Relaxed crystal structures

GaAlO3 (Pna21), relaxed in r2SCAN:
{"group": "Pna2_1", "cell": {"a": 4.931, "b": 8.504, "c": 9.164}, "sites": [["Ga", "4a", 0.1726, 0.032, 0], ["Ga", "4a", 0.19, 0.3516, 0.2147], ["Al", "4a", 0.171, 0.3457, 0.7979], ["Al", "4a", 0.1863, 0.6634, 0.9933], ["O", "4a", 0.0064, 0.173, 0.8577], ["O", "4a", 0.009, 0.4894, 0.3686], ["O", "4a", 0.0236, 0.824, 0.8801], ["O", "4a", 0.1439, 0.3354, 0.604], ["O", "4a", 0.1572, 0.6706, 0.629], ["O", "4a", 0.1568, 0.0072, 0.5977]]}
